Relaxed structures from a DFT study of the Si-terminated fluorite CoSi2(111) / 3.3 C atoms per nm² / Si-terminated fluorite CoSi2(111) junction

They can include metastable forms and reference structures, such as a clean host or a free molecule. Learned potentials proposed many of the starting structures, and made any amorphous part.

One of the parted halves (C2Co20Si40), relaxed in r2SCAN with the first 30 atoms held:
62
Lattice="6.5102 0 0 -3.2551 9.3966 0 0 0 37" pbc="T T F"
Si 2.069 0.189 24.968
Si 5.324 2.068 24.968
Si 2.069 3.948 24.968
Si -1.186 5.827 24.968
Si 2.069 7.706 24.968
Co 6.409 0.189 25.735
Co 3.154 2.068 25.735
Co -0.101 3.948 25.735
Co 3.154 5.827 25.735
Co -0.101 7.706 25.735
Si 4.239 0.189 26.502
Si 0.984 2.068 26.502
Si 4.239 3.948 26.502
Si 0.984 5.827 26.502
Si -2.271 7.706 26.502
Si 6.409 0.189 28.037
Si 3.154 2.068 28.037
Si -0.101 3.948 28.037
Si 3.154 5.827 28.037
Si -0.101 7.706 28.037
Co 4.239 0.189 28.804
Co 0.984 2.068 28.804
Co 4.239 3.948 28.804
Co 0.984 5.827 28.804
Co -2.271 7.706 28.804
Si 2.069 0.189 29.571
Si 5.324 2.068 29.571
Si 2.069 3.948 29.571
Si -1.186 5.827 29.571
Si 2.069 7.706 29.571
Co 5.398 1.956 18.3
Si 3.227 2.149 18.726
Si 6.436 0.075 18.812
Si 0.097 3.803 18.774
Si 3.182 5.634 18.851
Si -0.233 7.734 18.959
C 1.359 5.183 19.151
Co 4.179 0.158 19.545
Co 1.141 1.925 19.521
Co 4.463 3.959 19.556
Co -2.428 7.559 19.578
C 0.736 6.254 19.971
Si 2.241 3.774 20.315
Si 2.024 0.075 20.417
Si -1.182 5.826 20.42
Si 1.991 7.735 20.401
Si 5.418 2.009 20.461
Si 4.214 0.185 21.877
Si 1.02 2.038 21.863
Si 4.273 3.948 21.886
Si -2.291 7.672 21.912
Si 0.959 5.867 21.982
Co 2.057 3.975 22.559
Co 2.064 0.169 22.669
Co 5.335 2.063 22.655
Co -1.201 5.819 22.684
Co 2.059 7.727 22.674
Si 6.412 0.191 23.438
Si 3.14 2.083 23.425
Si -0.097 3.936 23.441
Si 3.14 5.826 23.437
Si -0.114 7.706 23.446

One of the parted halves (Co21Si40), relaxed in r2SCAN with the first 30 atoms held:
61
Lattice="6.5102 0 0 -3.2551 9.3966 0 0 0 37" pbc="T T F"
Si 2.17 0 6.5
Si 5.425 1.879 6.5
Si 2.17 3.759 6.5
Si -1.085 5.638 6.5
Si 2.17 7.517 6.5
Co 0 0 7.267
Co 3.255 1.879 7.267
Co 0 3.759 7.267
Co 3.255 5.638 7.267
Co 0 7.517 7.267
Si 4.34 0 8.034
Si 1.085 1.879 8.034
Si 4.34 3.759 8.034
Si 1.085 5.638 8.034
Si -2.17 7.517 8.034
Si 0 0 9.569
Si 3.255 1.879 9.569
Si 0 3.759 9.569
Si 3.255 5.638 9.569
Si 0 7.517 9.569
Co 4.34 0 10.336
Co 1.085 1.879 10.336
Co 4.34 3.759 10.336
Co 1.085 5.638 10.336
Co -2.17 7.517 10.336
Si 2.17 0 11.103
Si 5.425 1.879 11.103
Si 2.17 3.759 11.103
Si -1.085 5.638 11.103
Si 2.17 7.517 11.103
Si 4.341 0.005 12.642
Si 1.095 1.884 12.643
Si 4.341 3.764 12.642
Si 1.091 5.644 12.654
Si -2.164 7.522 12.654
Co 2.177 0.01 13.407
Co 5.431 1.884 13.39
Co 2.177 3.76 13.407
Co -1.085 5.636 13.401
Co 2.171 7.53 13.401
Si 3.238 1.885 14.191
Si 0.019 3.784 14.187
Si 3.254 5.644 14.173
Si -0.001 7.521 14.173
Si -3.236 9.381 14.187
Si 5.43 1.887 15.566
Si 2.168 0.021 15.712
Si 2.167 3.75 15.712
Si -1.071 5.635 15.704
Si 2.184 7.532 15.703
Co 0.003 0.005 16.498
Co 3.244 1.887 16.51
Co 0.003 3.767 16.498
Co 3.265 5.625 16.463
Co 0.01 7.543 16.462
Si 1.092 5.662 17.076
Si -2.163 7.507 17.075
Si 1.119 1.884 17.233
Si 4.32 3.815 17.266
Si 1.065 9.353 17.264
Co 5.416 1.886 17.719

One of the parted halves (C2Co19Si40), relaxed in r2SCAN with the first 30 atoms held:
61
Lattice="6.5102 0 0 -3.2551 9.3966 0 0 0 37" pbc="T T F"
Si 2.069 0.189 24.968
Si 5.324 2.068 24.968
Si 2.069 3.948 24.968
Si -1.186 5.827 24.968
Si 2.069 7.706 24.968
Co 6.409 0.189 25.735
Co 3.154 2.068 25.735
Co -0.101 3.948 25.735
Co 3.154 5.827 25.735
Co -0.101 7.706 25.735
Si 4.239 0.189 26.502
Si 0.984 2.068 26.502
Si 4.239 3.948 26.502
Si 0.984 5.827 26.502
Si -2.271 7.706 26.502
Si 6.409 0.189 28.037
Si 3.154 2.068 28.037
Si -0.101 3.948 28.037
Si 3.154 5.827 28.037
Si -0.101 7.706 28.037
Co 4.239 0.189 28.804
Co 0.984 2.068 28.804
Co 4.239 3.948 28.804
Co 0.984 5.827 28.804
Co -2.271 7.706 28.804
Si 2.069 0.189 29.571
Si 5.324 2.068 29.571
Si 2.069 3.948 29.571
Si -1.186 5.827 29.571
Si 2.069 7.706 29.571
Si 0.091 3.79 18.843
Si 3.193 5.624 18.837
Si 6.41 0.155 18.945
Si 3.263 2.087 18.908
Si -0.229 7.75 18.948
C 1.367 5.179 19.171
Co 4.217 0.145 19.578
Co 1.087 1.946 19.57
Co 4.47 3.935 19.564
Co -2.419 7.559 19.583
C 0.737 6.248 19.982
Si 2.236 3.784 20.335
Si 2.042 0.081 20.411
Si 5.395 1.981 20.362
Si -1.179 5.832 20.415
Si 2.005 7.714 20.412
Si 4.232 0.189 21.889
Si 0.997 2.036 21.882
Si 4.279 3.933 21.893
Si -2.287 7.678 21.91
Si 0.955 5.865 21.989
Co 2.054 3.98 22.572
Co 2.073 0.171 22.673
Co 5.335 2.062 22.653
Co -1.205 5.816 22.684
Co 2.063 7.718 22.684
Si 6.415 0.191 23.427
Si 3.143 2.085 23.415
Si -0.099 3.934 23.438
Si 3.143 5.823 23.438
Si -0.113 7.705 23.444
